Relaxed structures: amorphous Sn10Te75Se15

A learned potential made each cell by melting and quenching, and DFT then relaxed it at 0 K.

A cell of the glass, with its volume free (15 Se, 10 Sn and 75 Te atoms), relaxed in r2SCAN+rVV10:
100
Lattice="15.1289 0 0 0 15.1289 0 0 0 15.1289" pbc="T T T"
Te 3.153 3.373 0.072
Sn 8.683 12.994 0.111
Te 13.571 13.382 0.162
Te 1.444 7.76 0.382
Te 7.834 9.147 0.627
Te 9.633 0.433 0.785
Se 6.272 12.755 0.895
Se 10.188 11.302 1.336
Te 1.925 11.459 1.432
Se 15.127 4.331 1.636
Te 1.747 0.779 1.744
Te 6.955 5.145 1.899
Te 13.085 5.858 1.931
Te 3.927 7.791 1.978
Te 10.933 4.167 2.18
Te 13.646 9.915 2.257
Te 6.057 0.008 2.621
Te 0.517 13.527 2.601
Se 11.459 8.721 2.682
Te 6.842 9.781 3.1
Te 3.033 5.325 3.438
Se 8.155 3.313 3.495
Se 9.339 12.039 3.502
Sn 11.19 14.102 3.646
Te 13.526 1.25 3.67
Te 0.098 8.558 4.102
Te 6.02 2.14 4.511
Te 8.243 7.99 4.642
Te 3.45 10.45 4.737
Te 5.789 13.246 4.737
Te 11.647 2.862 5.015
Te 1.633 3.055 4.971
Se 5.097 5.091 4.954
Sn 10.644 9.817 5.028
Te 12.741 11.994 5.276
Te 14.956 5.157 5.613
Te 0.833 10.9 5.561
Te 9.72 0.345 5.743
Te 9.369 5.022 5.713
Te 14.895 14.88 5.877
Te 12.612 7.517 6.018
Te 4.076 15.124 6.221
Te 5.181 7.36 6.288
Te 8.18 13.222 6.455
Te 2.512 7.127 7.107
Te 13.324 3.671 7.189
Te 4.552 10.901 7.225
Te 2.328 2.215 7.528
Te 7.503 3.871 7.598
Te 7.571 9.886 7.569
Te 1.67 13.208 7.643
Se 13.346 0.34 7.798
Te 10.636 6.565 7.808
Sn 12.611 12.993 7.902
Sn 6.681 0.538 8.025
Te 13.885 9.347 7.961
Te 10.272 9.652 8.467
Te 6.896 6.358 8.754
Te 2.814 9.126 9.016
Te 10.222 12.48 9.146
Te 3.655 4.281 9.19
Te 14.824 11.94 9.311
Te 10.117 3.058 9.38
Te 5.144 13.609 9.66
Se 6.85 10.898 9.809
Te 5.877 2.621 10.127
Te 0.773 4.716 10.056
Se 3.222 0.066 10.453
Te 8.665 0.942 10.482
Te 13.137 5.853 10.666
Te 5.552 8.583 10.832
Te 12.51 2.676 10.939
Te 13.87 8.674 10.917
Te 8.835 5.759 11.085
Te 1.652 7.172 11.335
Se 3.177 11.294 11.265
Te 14.812 14.984 11.7
Te 4.212 6.005 11.75
Se 6.481 14.052 11.868
Sn 1.966 13.397 12.126
Te 7.868 8.032 12.42
Te 8.87 12.06 12.634
Te 12.793 12.608 12.584
Sn 4.633 0.961 12.745
Te 7.928 3.531 13.101
Se 2.011 2.27 13.176
Te 11.369 1.526 13.378
Te 2.571 9.52 13.397
Te 11.054 10.496 13.405
Te 12.686 5.782 13.482
Sn 5.252 11.981 13.511
Te 13.749 8.28 13.958
Te 0.333 11.391 14.128
Se 3.443 13.976 14.172
Sn 0.886 5.063 14.276
Sn 0.084 0.728 14.465
Te 7.109 1.398 14.914
Se 13.238 2.388 14.873
Te 5.76 7.287 14.991
Te 8.991 5.175 15.124

A cell of the glass, with its volume free (15 Se, 10 Sn and 75 Te atoms), relaxed in r2SCAN+rVV10:
100
Lattice="15.2343 0 0 0 15.2343 0 0 0 15.2343" pbc="T T T"
Sn 10.313 1.408 0.455
Te 0.212 4.631 0.485
Te 10.443 12.54 0.544
Te 4.514 4.305 0.619
Te 14.875 12.293 0.609
Se 8.299 14.977 0.613
Te 5.849 12.501 1.082
Se 8.864 3.406 1.2
Te 11.304 5.439 1.277
Te 13.741 6.733 1.411
Sn 3.407 10.664 1.781
Te 8.08 11.1 1.942
Te 12.564 1.069 2.057
Te 1.079 8.888 2.108
Sn 12.484 9.822 2.125
Te 7.749 6.531 2.762
Se 5.162 9.122 2.894
Se 11.514 12.212 2.99
Se 10.081 8.71 3.062
Te 5.449 4.969 3.195
Se 2.057 6.819 3.303
Te 6.578 0.278 3.45
Sn 14.195 12.944 3.451
Se 2.654 12.266 3.665
Te 8.852 2.282 3.841
Te 11.711 3.211 3.834
Te 1.521 0.343 3.956
Te 14.434 10.086 4.375
Sn 5.238 12.238 4.534
Te 0.323 2.726 4.618
Te 13.61 6.07 4.916
Te 9 5.424 5.016
Sn 3.842 8.263 4.997
Te 10.609 14.558 5.203
Te 2.696 4.133 5.333
Te 10.351 7.949 5.483
Te 5.161 1.136 5.598
Te 8.791 12.244 5.576
Te 7.529 9.326 5.727
Sn 0.988 6.34 5.882
Se 5.078 6.209 5.988
Te 12.382 10.993 6.255
Se 5.084 10.205 6.466
Se 1.845 8.661 6.587
Te 13.142 13.687 6.649
Sn 1.819 14.529 6.562
Te 9.114 1.245 6.658
Te 4.582 13.985 6.998
Te 11.254 3.292 7.077
Se 0.461 12.578 7.314
Te 7.046 3.641 7.426
Te 12.813 5.837 7.612
Te 14.43 1.631 7.901
Te 7.885 13.032 8.031
Se 1.726 1.356 8.112
Te 0.413 5.227 8.542
Te 7.872 9.084 8.53
Te 5.016 7.07 8.626
Se 9.559 7.211 8.681
Te 3.26 4.9 9.172
Te 3.269 11.501 9.221
Te 14.608 8.209 9.251
Te 12.479 10.06 9.283
Te 5.779 2.41 9.624
Sn 7.803 5.356 9.632
Te 10.192 12.778 9.56
Te 10.261 3.508 9.876
Te 13.592 0.915 10.532
Te 5.567 10.768 10.618
Te 13.665 13.407 10.576
Te 2.659 13.798 10.682
Te 7.492 0.503 10.784
Te 11.794 5.642 10.956
Te 1.19 9.291 11.074
Te 9.164 11.074 11.51
Te 14.147 4.399 11.638
Te 4.728 7.874 11.598
Te 11.637 8.958 11.812
Te 1.579 1.773 11.996
Te 2.987 5.583 12.081
Te 0.593 13.074 12.29
Sn 8.515 2.607 12.501
Te 7.097 6.825 12.588
Te 4.08 2.877 12.686
Se 10.802 1.355 13.218
Te 8.504 13.043 13.303
Te 5.015 0.083 13.392
Te 0.002 8.435 13.48
Te 5.674 11.572 13.576
Te 13.261 10.315 13.693
Te 13.561 3.397 14.211
Te 3.028 10.48 14.201
Se 10.503 6.508 14.276
Te 0.945 1.277 14.635
Te 12.938 14.023 14.889
Te 3.656 6.783 14.986
Te 9.462 8.78 14.975
Te 2.884 14.512 15.033
Te 6.758 1.743 15.064
Te 6.654 7.986 15.149

A cell of the glass, with its volume free (15 Se, 10 Sn and 75 Te atoms), relaxed in r2SCAN+rVV10:
100
Lattice="15.1837 0 0 0 15.1837 0 0 0 15.1837" pbc="T T T"
Te 4.941 6.166 0.165
Te 13.115 14.335 0.719
Se 1.277 2.63 0.836
Sn 10.829 2.239 0.958
Te 11.074 8.346 0.951
Te 13.518 6.96 1.056
Te 2.387 12.138 1.067
Te 5.114 12.876 1.372
Te 6.952 8.64 1.464
Te 10.161 4.89 1.64
Te 3.628 2.223 1.692
Te 13.567 11.592 1.697
Te 8.607 12.559 1.851
Te 1.324 5.738 2.039
Te 4.147 8.74 2.447
Sn 0.114 1.016 2.716
Se 13.405 3.037 2.903
Te 10.603 0.311 2.996
Te 1.228 8.425 2.985
Te 6.708 5.934 3.105
Te 7.647 10.406 3.515
Te 7.971 1.977 3.838
Te 11.592 10.313 3.927
Se 0.672 11.438 4.09
Te 4.944 0.16 4.34
Sn 15.041 4.672 4.346
Sn 4.42 11.263 4.403
Te 2.505 13.758 4.367
Se 1.658 2.535 4.524
Te 9.773 4.118 4.5
Te 13.667 7.255 4.576
Te 5.84 3.709 4.75
Te 5.242 7.697 4.899
Sn 11.961 2.103 4.996
Te 9.735 8.397 4.998
Se 2.284 5.665 5.574
Te 9.828 13.563 5.619
Se 13.787 0.071 5.787
Sn 1.218 8.137 6.018
Te 12.276 12.015 6.009
Te 6.169 13.5 6.026
Te 11.559 6.522 6.239
Se 3.55 9.542 6.406
Te 15.041 10.709 6.367
Sn 0.252 1.927 6.578
Se 13.651 3.824 6.615
Te 1.518 14.123 7.005
Te 9.956 0.757 7.08
Te 7.295 4.647 7.064
Te 8.562 10.993 7.333
Te 7.265 8.536 7.951
Sn 1.977 5.207 8.076
Te 6.855 0.007 8.256
Se 0.292 7.098 8.4
Te 12.543 0.103 8.534
Se 1.772 2.671 8.531
Te 12.162 9.436 8.562
Te 3.349 12.746 8.695
Te 10.79 3.473 8.984
Te 5.565 3.839 9.031
Te 9.533 5.964 9.143
Se 4.083 5.897 9.367
Te 5.208 9.575 9.449
Te 8.212 12.396 9.747
Te 15.13 14.682 9.725
Te 11.886 11.779 10.026
Te 4.562 14.779 9.985
Te 1.825 8.864 10.514
Te 14.642 11.955 10.517
Te 13.538 3.688 10.756
Te 12.524 7.75 10.754
Te 7.527 1.491 11.007
Se 11.491 15.096 11.03
Te 1.013 4.174 11.348
Te 9.124 10.239 11.318
Te 7.659 5.432 11.376
Sn 10.24 2.287 11.717
Te 6.495 9.312 11.949
Te 14.576 9.112 11.986
Sn 13.819 0.952 12.117
Se 1.735 1.126 12.148
Te 2.718 10.981 12.13
Te 6.903 14.244 12.529
Te 4.019 2.727 12.936
Te 3.504 7.118 13.092
Te 8.93 7.101 13.216
Te 14.402 13.408 13.562
Te 13.321 5.843 13.667
Te 10.644 4.985 13.846
Te 1.27 5.533 13.766
Te 6.343 4.228 13.893
Te 5.898 11.632 14.039
Te 1.881 14.501 14.001
Te 9.175 14.467 14.255
Te 8.82 11.244 14.572
Se 8.732 1.829 14.651
Se 12.946 1.838 14.651
Te 2.669 9.739 14.696
Te 11.965 10.575 14.738
Te 4.699 0.693 14.761

A cell of the glass, with its volume free (15 Se, 10 Sn and 75 Te atoms), relaxed in r2SCAN+rVV10:
100
Lattice="15.1784 0 0 0 15.1784 0 0 0 15.1784" pbc="T T T"
Te 14.612 14.386 0.53
Te 5.889 1.839 0.736
Te 1.599 2.625 0.972
Te 10.701 4.948 1.21
Te 1.051 9.82 1.154
Te 8.99 11.469 1.164
Te 12.96 12.278 1.373
Se 10.287 7.401 1.468
Te 14.108 8.059 1.498
Te 6.462 4.829 1.93
Te 2.782 5.878 1.945
Se 14.527 3.421 2.008
Te 3.399 13.105 1.985
Te 3.174 8.525 2.502
Te 6.682 10.932 2.549
Te 7.511 0.008 2.905
Te 11.766 15.12 3.003
Te 9.309 3.656 3.234
Te 3.123 1.978 3.268
Sn 0.238 5.495 3.433
Se 11.269 10.161 3.704
Te 1.901 14.724 3.723
Te 9.618 13.581 3.91
Te 14.927 11.933 3.973
Se 12.928 6.106 4.204
Sn 10.21 7.716 4.205
Te 11.67 2.416 4.275
Te 5.005 5.32 4.417
Te 7.285 8.995 4.549
Te 13.621 9.489 4.571
Te 5.811 13.731 4.621
Se 1.008 7.585 5.321
Te 14.808 1.291 5.546
Te 13.485 13.582 5.736
Te 5.342 1.101 5.76
Te 0.998 3.824 5.774
Sn 2.562 10.054 5.796
Se 3.822 12.503 6.498
Te 13.543 4.884 6.645
Te 6.633 4.82 6.675
Te 8.844 1.828 6.802
Te 7.518 10.864 6.793
Te 10.544 5.044 6.886
Te 10.27 11.053 7.028
Sn 2.903 6.309 7.068
Te 9.914 14.342 7.093
Te 2.948 0.958 7.205
Sn 14.422 7.807 7.422
Te 7.257 7.452 7.503
Se 4.103 8.739 7.628
Se 0.758 10.312 7.863
Te 0.057 13.301 7.939
Te 11.014 2.728 8.539
Te 9.921 7.233 8.472
Te 15.151 0.907 8.558
Te 6.779 1.437 8.78
Sn 4.547 13.008 8.835
Se 1.127 6.735 9.114
Te 12.968 10.228 9.279
Te 3.992 4.091 9.414
Se 3.934 0.264 9.504
Te 13.697 3.799 9.506
Te 7.259 12.62 9.455
Te 11.191 14.848 9.554
Sn 2.366 9.07 9.74
Te 10.283 10.636 9.842
Se 2.913 11.778 10.456
Te 6.343 10.01 10.568
Te 14.138 12.348 10.709
Te 12.972 6.123 10.841
Te 6.057 5.051 10.924
Te 7.648 2.576 11.116
Te 2.024 2.904 11.272
Se 4.334 8.088 11.326
Te 0.683 0.026 11.41
Te 9.504 0.079 11.854
Te 9.114 7.432 11.856
Se 0.816 9.105 11.942
Te 10.636 5.059 12.133
Te 11.93 1.644 12.239
Sn 4.828 11.608 12.285
Se 1.992 5.478 12.379
Te 5.265 14.357 12.521
Te 14.885 2.128 13.038
Te 10.754 9.995 13.121
Te 14.091 10.883 13.094
Te 4.048 2.322 13.646
Sn 4.564 5.216 13.625
Sn 2.812 8.381 13.634
Te 8.08 10.525 13.835
Te 11.791 12.549 13.951
Te 13.651 7.128 14.076
Te 0.325 5.051 14.341
Te 7.735 7.14 14.319
Te 8.311 4.459 14.432
Se 4.266 10.548 14.488
Te 8.904 0.976 14.948
Te 1.733 13.225 14.868
Te 11.673 1.373 15.022
Te 6.324 14.264 15.12

A cell of the glass, with its volume free (15 Se, 10 Sn and 75 Te atoms), relaxed in r2SCAN+rVV10:
100
Lattice="15.3039 0 0 0 15.3039 0 0 0 15.3039" pbc="T T T"
Sn 11.143 1.904 0.25
Te 10.804 9.985 0.242
Te 5.387 12.397 0.183
Te 12.929 4.002 0.593
Te 14.836 7.711 0.936
Te 1.449 14.553 0.854
Te 2.326 10.376 0.953
Te 5.55 2.078 1.225
Te 7.75 13.436 1.271
Te 8.273 8.932 1.39
Te 14.381 11.684 1.656
Te 6.053 5.255 2.135
Sn 13.072 14.19 2.089
Se 9.685 0.992 2.167
Se 8.669 5.118 2.204
Te 0.438 2.191 2.533
Sn 4.709 13.749 2.643
Te 11.384 10.745 2.847
Se 10.754 13.239 2.831
Te 2.849 5.069 3.051
Te 3.19 7.803 3.348
Te 2.494 11.766 3.302
Te 6.104 7.744 3.367
Sn 8.625 2.947 3.508
Te 13.361 1.314 3.591
Se 11.778 6.046 3.675
Te 0.245 6.891 3.652
Te 6.209 1.595 3.904
Se 8.302 11.009 3.956
Te 5.601 11.23 4.023
Te 2.101 0.47 4.083
Te 14.25 9.165 4.763
Te 10.538 7.796 5.073
Te 14.701 12.88 5.144
Sn 12.548 4.057 5.313
Sn 10.97 0.378 5.585
Se 9.969 2.958 5.697
Te 3.273 3.738 5.72
Se 12.319 12.63 6
Te 8.285 6.457 6.08
Te 0.724 15.179 6.346
Te 9.181 10.766 6.39
Te 0.989 5.14 6.559
Te 0.906 9.603 6.67
Te 5.369 11.877 6.813
Te 4.615 0.085 6.88
Te 8.486 14.614 6.989
Se 6.882 1.338 7.059
Te 4.019 7.643 7.13
Te 6.788 9.493 7.223
Sn 12.447 7.988 7.468
Se 12.558 1.274 7.569
Se 12.226 5.261 7.693
Te 5.544 5.436 7.931
Te 2.976 2.004 8.228
Te 12.301 11.125 8.16
Sn 9.595 5.777 8.505
Te 2.399 12.013 8.636
Te 15.132 8.233 8.873
Te 0.885 4.124 9.112
Te 14.157 13.992 9.184
Se 10.607 8.008 9.312
Sn 10.858 1.544 9.442
Te 2.842 8.296 9.544
Se 9.084 3.411 9.603
Te 9.725 14.245 9.589
Te 4.821 12.41 9.96
Te 7.081 6.383 10.055
Te 14.869 1.066 10.507
Te 5.586 9.751 10.599
Te 0.443 12.179 10.584
Te 6.814 1.087 11
Te 5.06 3.282 11.128
Te 2.295 5.58 11.222
Te 11.93 10.797 11.255
Te 14.118 6.175 11.587
Te 12.448 1.665 11.761
Te 11.794 13.586 11.816
Te 11.371 6.035 12.174
Te 9.577 9.543 12.483
Te 8.079 11.912 12.535
Te 2.978 1.47 12.7
Te 1.052 3.527 12.719
Te 1.65 9.384 12.662
Se 4.508 9.794 12.91
Te 5.832 14.657 12.965
Te 14.236 8.544 13.211
Te 9.255 2.153 13.513
Te 0.63 0.06 13.569
Te 5.585 4.249 13.695
Te 8.116 5.414 13.801
Te 2.99 7.301 14.038
Te 9.943 13.362 13.956
Te 7.297 8.074 14.228
Te 13.633 11.425 14.384
Te 2.069 12.53 14.374
Te 11.465 6.124 14.908
Se 12.567 15.125 14.997
Sn 7.415 0.518 15.061
Se 1 5.968 15.078

A cell of the glass, with its volume free (15 Se, 10 Sn and 75 Te atoms), relaxed in r2SCAN+rVV10:
100
Lattice="15.098 0 0 0 15.098 0 0 0 15.098" pbc="T T T"
Te 1.661 7.024 0.238
Se 14.552 3.786 0.348
Se 7.751 4.745 0.375
Te 12.584 5.985 0.531
Te 10.664 8.226 0.532
Te 13.91 10.968 0.709
Te 3.991 12.75 0.734
Te 2.426 9.681 0.855
Te 3.86 4.175 1.046
Te 5.393 8.295 1.382
Te 7.967 13.057 1.442
Sn 6.44 2.666 1.471
Te 2.358 14.841 1.648
Te 10.683 3.447 1.71
Se 11.832 14.136 2.314
Te 8.917 1.399 2.402
Te 14.418 7.016 2.444
Te 7.885 7.421 2.463
Te 14.43 2.42 2.584
Te 12.24 11.563 2.791
Te 5.769 12.373 2.953
Te 0.53 13.22 2.952
Te 4.748 6.046 3.541
Te 1.849 2.903 3.777
Te 12.336 8.329 3.812
Te 1.475 9.377 3.764
Se 5.493 1.907 4.015
Te 11.584 4.155 4.225
Te 8.159 9.672 4.159
Te 2.291 5.573 4.655
Te 11.285 14.355 4.873
Te 9.13 5.242 5.033
Te 2.083 12.155 4.997
Se 8.712 13.84 5.05
Te 14.387 0.152 5.135
Sn 7.628 1.098 5.251
Te 5.262 9.379 5.328
Se 2.715 8.611 5.916
Te 14.03 8.411 6.049
Te 9.709 8.346 6.202
Te 6.001 6.851 6.276
Sn 3.892 1.91 6.358
Te 14.943 4.014 6.621
Te 1.875 14.447 6.751
Te 8.902 2.993 6.911
Se 5.851 0.192 7.204
Te 10.151 11.04 7.33
Te 12.348 4.554 7.443
Te 13.37 1.247 7.523
Te 7.687 12.178 7.765
Te 13.999 12.268 7.893
Te 5.501 4.012 7.996
Te 12.381 7.287 8.021
Te 3.908 12.739 8.018
Te 11.767 14.074 8.157
Te 7.667 7.615 8.517
Se 9.254 0.678 8.625
Te 1.319 2.854 8.71
Te 3.399 8.534 8.886
Te 3.192 4.806 9.41
Te 0.978 7.16 9.441
Sn 6.454 1.552 9.537
Te 2.122 11.103 9.458
Te 6.717 10.291 9.635
Te 12.097 10.106 9.771
Te 0.209 13.582 9.927
Se 9.191 4.512 10.126
Sn 10.086 2.122 10.576
Se 12.564 1.741 10.673
Te 3.875 0.643 10.76
Te 5.612 7.465 10.825
Te 14.65 9.257 10.931
Sn 11.696 6.032 11.039
Te 10.168 8.617 11.284
Te 5.44 12.125 11.5
Te 9.791 13.358 11.506
Te 14.962 4.98 11.867
Te 7.193 14.27 11.855
Te 13.441 12.744 11.954
Se 5.731 4.108 12.216
Te 0.599 1.201 12.474
Sn 8.386 4.323 12.732
Se 8.866 1.713 12.795
Te 3.21 6.978 12.934
Te 7.716 7.199 12.854
Sn 13.271 2.879 12.958
Te 13.809 7.375 13.042
Te 2.5 10.211 13.038
Sn 4.576 1.977 13.082
Te 2.282 12.999 13.109
Se 11.056 4.675 13.323
Te 12.104 9.875 13.862
Te 5.764 10.429 13.908
Te 14.772 14.179 14.036
Te 10.596 13.528 14.131
Se 2.498 2.812 14.321
Sn 5.493 5.926 14.427
Te 12.123 0.781 14.701
Se 6.018 0.776 14.834
Te 8.338 10.879 14.866
